Relaxed crystal structures

Mg2Ti3 (P-3m1), relaxed in r2SCAN:
{"group": "P-3m1", "cell": {"a": 2.997, "c": 12.303}, "sites": [["Mg", "2d", "1/3", "2/3", 0.3915], ["Ti", "1a", 0, 0, 0], ["Ti", "2d", "1/3", "2/3", 0.8151]]}

Mg2Ti3 (P-3m1), relaxed in r2SCAN:
{"group": "P-3m1", "cell": {"a": 3.007, "c": 194.45}, "sites": [["Ti", "2d", "1/3", "2/3", 0.0059], ["Ti", "2d", "2/3", "1/3", 0.0176], ["Ti", "2d", "1/3", "2/3", 0.0293], ["Ti", "2d", "2/3", "1/3", 0.041], ["Ti", "2d", "1/3", "2/3", 0.0527], ["Ti", "2d", "2/3", "1/3", 0.0644], ["Ti", "2d", "1/3", "2/3", 0.0761], ["Ti", "2d", "2/3", "1/3", 0.0878], ["Ti", "2d", "1/3", "2/3", 0.0995], ["Ti", "2d", "2/3", "1/3", 0.1112], ["Ti", "2d", "1/3", "2/3", 0.1229], ["Ti", "2d", "2/3", "1/3", 0.1346], ["Ti", "2d", "1/3", "2/3", 0.1463], ["Ti", "2d", "2/3", "1/3", 0.158], ["Ti", "2d", "1/3", "2/3", 0.1697], ["Ti", "2d", "2/3", "1/3", 0.1814], ["Ti", "2d", "1/3", "2/3", 0.1931], ["Ti", "2d", "2/3", "1/3", 0.2048], ["Ti", "2d", "1/3", "2/3", 0.2165], ["Ti", "2d", "2/3", "1/3", 0.2282], ["Ti", "2d", "1/3", "2/3", 0.2399], ["Ti", "2d", "2/3", "1/3", 0.2515], ["Ti", "2d", "1/3", "2/3", 0.2635], ["Ti", "2d", "2/3", "1/3", 0.2748], ["Mg", "2d", "1/3", "2/3", 0.2877], ["Mg", "2d", "2/3", "1/3", 0.3012], ["Mg", "2d", "1/3", "2/3", 0.3147], ["Mg", "2d", "2/3", "1/3", 0.3284], ["Mg", "2d", "1/3", "2/3", 0.3421], ["Mg", "2d", "2/3", "1/3", 0.3559], ["Mg", "2d", "1/3", "2/3", 0.3696], ["Mg", "2d", "2/3", "1/3", 0.3834], ["Mg", "2d", "1/3", "2/3", 0.3971], ["Mg", "2d", "2/3", "1/3", 0.4108], ["Mg", "2d", "1/3", "2/3", 0.4246], ["Mg", "2d", "2/3", "1/3", 0.4383], ["Mg", "2d", "1/3", "2/3", 0.452], ["Mg", "2d", "2/3", "1/3", 0.4657], ["Mg", "2d", "1/3", "2/3", 0.4794], ["Mg", "2d", "2/3", "1/3", 0.4931]]}

Mg2Ti3 (Cmcm), relaxed in r2SCAN:
{"group": "Cmcm", "cell": {"a": 3.005, "b": 221.545, "c": 4.629}, "sites": [["Ti", "4c", 0, 0.0039, 0.25], ["Ti", "4c", 0.5, 0.0074, 0.75], ["Ti", "4c", 0.5, 0.0153, 0.25], ["Ti", "4c", 0, 0.0188, 0.75], ["Ti", "4c", 0, 0.0266, 0.25], ["Ti", "4c", 0.5, 0.0302, 0.75], ["Ti", "4c", 0.5, 0.038, 0.25], ["Ti", "4c", 0, 0.0415, 0.75], ["Ti", "4c", 0, 0.0493, 0.25], ["Ti", "4c", 0.5, 0.0529, 0.75], ["Ti", "4c", 0.5, 0.0607, 0.25], ["Ti", "4c", 0, 0.0642, 0.75], ["Ti", "4c", 0, 0.0721, 0.25], ["Ti", "4c", 0.5, 0.0756, 0.75], ["Ti", "4c", 0.5, 0.0834, 0.25], ["Ti", "4c", 0, 0.087, 0.75], ["Ti", "4c", 0, 0.0948, 0.25], ["Ti", "4c", 0.5, 0.0983, 0.75], ["Ti", "4c", 0.5, 0.1061, 0.25], ["Ti", "4c", 0, 0.1097, 0.75], ["Ti", "4c", 0, 0.1175, 0.25], ["Ti", "4c", 0.5, 0.1211, 0.75], ["Ti", "4c", 0.5, 0.1286, 0.25], ["Ti", "4c", 0, 0.1324, 0.75], ["Mg", "4c", 0, 0.1403, 0.25], ["Mg", "4c", 0.5, 0.1461, 0.75], ["Mg", "4c", 0, 0.1539, 0.25], ["Mg", "4c", 0.5, 0.1609, 0.75], ["Mg", "4c", 0, 0.168, 0.25], ["Mg", "4c", 0.5, 0.1751, 0.75], ["Mg", "4c", 0, 0.1823, 0.25], ["Mg", "4c", 0.5, 0.1894, 0.75], ["Mg", "4c", 0, 0.1965, 0.25], ["Mg", "4c", 0.5, 0.2036, 0.75], ["Mg", "4c", 0, 0.2108, 0.25], ["Mg", "4c", 0.5, 0.2179, 0.75], ["Mg", "4c", 0, 0.225, 0.25], ["Mg", "4c", 0.5, 0.2322, 0.75], ["Mg", "4c", 0, 0.2393, 0.25], ["Mg", "4c", 0.5, 0.2464, 0.75]]}

Mg2Ti3 (C2/m), relaxed in r2SCAN:
{"group": "C2/m", "cell": {"a": 9.838, "b": 4.602, "c": 68.173, "beta": 90.87}, "sites": [["Ti", "4i", 0.6123, 0, 0.0112], ["Ti", "4i", 0.9186, 0, 0.0168], ["Ti", "4i", 0.225, 0, 0.0224], ["Ti", "4i", 0.4497, 0, 0.0448], ["Ti", "4i", 0.756, 0, 0.0504], ["Ti", "4i", 0.0624, 0, 0.056], ["Ti", "4i", 0.2871, 0, 0.0784], ["Ti", "4i", 0.5935, 0, 0.084], ["Ti", "4i", 0.8997, 0, 0.0896], ["Ti", "4i", 0.1246, 0, 0.112], ["Ti", "4i", 0.4311, 0, 0.1176], ["Ti", "4i", 0.7371, 0, 0.1232], ["Ti", "4i", 0.9623, 0, 0.1456], ["Ti", "4i", 0.2685, 0, 0.1512], ["Ti", "4i", 0.5742, 0, 0.1569], ["Ti", "4i", 0.8, 0, 0.1791], ["Ti", "4i", 0.1062, 0, 0.1848], ["Ti", "4i", 0.4105, 0, 0.1905], ["Ti", "4i", 0.6401, 0, 0.2124], ["Ti", "4i", 0.9437, 0, 0.2188], ["Ti", "4i", 0.2453, 0, 0.2243], ["Ti", "4i", 0.4811, 0, 0.2449], ["Ti", "4i", 0.7861, 0, 0.2517], ["Ti", "4i", 0.0798, 0, 0.2583], ["Mg", "4i", 0.3355, 0, 0.2794], ["Mg", "4i", 0.6273, 0, 0.2885], ["Mg", "4i", 0.9286, 0, 0.302], ["Mg", "4i", 0.2137, 0, 0.3186], ["Mg", "4i", 0.5124, 0, 0.3314], ["Mg", "4i", 0.8131, 0, 0.3461], ["Mg", "4i", 0.1122, 0, 0.361], ["Mg", "4i", 0.4152, 0, 0.3751], ["Mg", "4i", 0.7186, 0, 0.3899], ["Mg", "4i", 0.0222, 0, 0.4045], ["Mg", "4i", 0.3263, 0, 0.4191], ["Mg", "4i", 0.6305, 0, 0.4338], ["Mg", "4i", 0.9347, 0, 0.4485], ["Mg", "4i", 0.2387, 0, 0.4632], ["Mg", "4i", 0.5432, 0, 0.4779], ["Mg", "4i", 0.8478, 0, 0.4926]]}

Mg2Ti3 (I4/mmm), relaxed in r2SCAN:
{"group": "I4/mmm", "cell": {"a": 2.854, "c": 23.484}, "sites": [["Ti", "2a", 0, 0, 0], ["Ti", "4e", 0, 0, 0.209], ["Mg", "4e", 0, 0, 0.3987]]}

MgTi2 (I4/mmm), no spin, relaxed in r2SCAN:
{"group": "I4/mmm", "cell": {"a": 2.842, "c": 13.979}, "sites": [["Mg", "2a", 0, 0, 0], ["Ti", "4e", 0, 0, 0.3195]]}

Mg2Ti3 (P4/nmm), relaxed in r2SCAN:
{"group": "P4/nmm", "origin": 2, "cell": {"a": 2.856, "c": 23.365}, "sites": [["Ti", "2c", 0.25, 0.25, 0.0414], ["Mg", "2c", 0.25, 0.25, 0.8507], ["Ti", "2c", 0.25, 0.25, 0.257], ["Ti", "2c", 0.25, 0.25, 0.6597], ["Mg", "2c", 0.25, 0.25, 0.446]]}

Mg2Ti3 (I4/mmm), relaxed in r2SCAN:
{"group": "I4/mmm", "cell": {"a": 2.892, "c": 22.78}, "sites": [["Ti", "2a", 0, 0, 0], ["Ti", "4e", 0, 0, 0.412], ["Mg", "4e", 0, 0, 0.1944]]}

Mg2Ti3 (C2/m), no spin, relaxed in r2SCAN:
{"group": "C2/m", "cell": {"a": 9.866, "b": 4.58, "c": 33.86, "beta": 84.16}, "sites": [["Ti", "4i", 0.6025, 0, 0.0226], ["Ti", "4i", 0.9037, 0, 0.034], ["Ti", "4i", 0.2041, 0, 0.0453], ["Ti", "4i", 0.4096, 0, 0.0903], ["Ti", "4i", 0.7114, 0, 0.1019], ["Ti", "4i", 0.0094, 0, 0.1132], ["Ti", "4i", 0.2196, 0, 0.1575], ["Ti", "4i", 0.5192, 0, 0.1704], ["Ti", "4i", 0.8141, 0, 0.1814], ["Ti", "4i", 0.0335, 0, 0.2236], ["Ti", "4i", 0.3338, 0, 0.237], ["Ti", "4i", 0.6184, 0, 0.2504], ["Mg", "4i", 0.8572, 0, 0.2924], ["Mg", "4i", 0.1418, 0, 0.3105], ["Mg", "4i", 0.4311, 0, 0.3378], ["Mg", "4i", 0.7021, 0, 0.3711], ["Mg", "4i", 0.9896, 0, 0.397], ["Mg", "4i", 0.2781, 0, 0.4266], ["Mg", "4i", 0.5649, 0, 0.4565], ["Mg", "4i", 0.8549, 0, 0.485]]}
